Relaxed point defects in Zr4N (Cmce)

Each is one defect in a periodic cell, named by the atoms that it adds and removes. Nearby atoms may have rearranged, and its site needn't be the most stable one. Unless it was free, the lattice is the bulk crystal's, which may come from another functional.

One interstitial Co atom (CoN16Zr64, net moment 1 μB), relaxed in r2SCAN with the lattice free:
81
Lattice="6.4787 -0.0182 10.5292 -0.0073 -0.022 21.0629 -12.949 -11.5064 -10.515" pbc="T T T"
Zr -9.722 -9.603 -6.685
Zr -11.314 -10.696 -3.95
Zr -9.694 -9.61 -1.436
Zr -4.889 -6.592 -1.31
Zr -6.473 -9.601 -1.191
Zr -3.262 -3.842 -1.222
N -12.946 -11.512 0.007
N -3.271 -5.757 -0.013
Zr -11.235 -10.755 1.244
Zr -8.038 -10.715 1.348
Zr -4.87 -4.924 1.325
Zr -6.48 -7.686 1.425
Zr -0.038 -3.826 3.823
Zr -1.686 -6.592 3.922
Zr 1.617 -0.857 3.93
Zr -9.604 -9.696 3.953
Zr -4.9 -6.597 3.961
Zr -6.456 -9.631 4.069
Zr -3.287 -3.849 4.062
N -3.262 -5.775 5.259
N 0.017 -0.025 5.268
Zr -3.251 -7.705 6.46
Zr 0.009 -1.94 6.477
Zr -11.338 -10.697 6.603
Zr -8.065 -10.722 6.619
Zr -4.864 -4.949 6.591
Zr -1.618 -4.942 6.552
Zr -6.51 -7.693 6.676
N -0.011 -5.763 7.891
N 3.237 -0.037 7.893
Zr -9.7 -9.617 9.127
Zr -0.024 -3.847 9.102
Zr -4.872 -6.613 9.2
Zr -1.637 -6.586 9.185
Zr 1.605 -0.865 9.176
Zr 4.844 -0.858 9.233
Zr -6.477 -9.639 9.295
Zr -3.267 -3.847 9.319
N -3.258 -5.762 10.506
Zr -3.157 -7.708 11.657
Zr 0.011 -1.934 11.736
Zr -11.31 -10.713 11.842
Zr -6.606 -7.614 11.85
Zr -1.613 -4.94 11.818
Zr -8.073 -10.716 11.886
Zr -4.854 -4.95 11.868
Zr 3.263 -1.974 11.961
Co -4.865 -8.664 13.166
N -0.022 -5.781 13.163
N 3.277 -0.054 13.168
Zr -1.658 -6.613 14.446
Zr -0.022 -3.862 14.365
Zr 1.594 -0.853 14.45
Zr 4.88 -0.9 14.493
Zr -4.974 -6.555 14.559
Zr -3.272 -3.87 14.582
Zr -6.574 -9.621 14.675
N -3.264 -5.798 15.796
N -0.002 -0.042 15.812
Zr -3.254 -7.689 17.037
Zr 0.007 -1.956 16.999
Zr -8.094 -10.742 17.147
Zr -1.622 -4.96 17.081
Zr -4.866 -4.939 17.142
Zr -6.516 -7.7 17.239
Zr 3.241 -1.941 17.211
N -0.02 -5.795 18.416
N 3.238 -0.027 18.431
Zr -0.023 -3.88 19.636
Zr -1.666 -6.607 19.713
Zr 1.603 -0.855 19.727
Zr 4.84 -0.862 19.766
N 0.001 -0.028 21.059
Zr -3.275 -7.697 22.263
Zr 0.026 -1.955 22.256
Zr -1.662 -4.922 22.355
Zr 3.24 -1.96 22.483
N -0.059 -5.768 23.68
N 3.24 -0.041 23.684
Zr 4.831 -0.882 25.029
Zr 3.242 -1.975 27.745
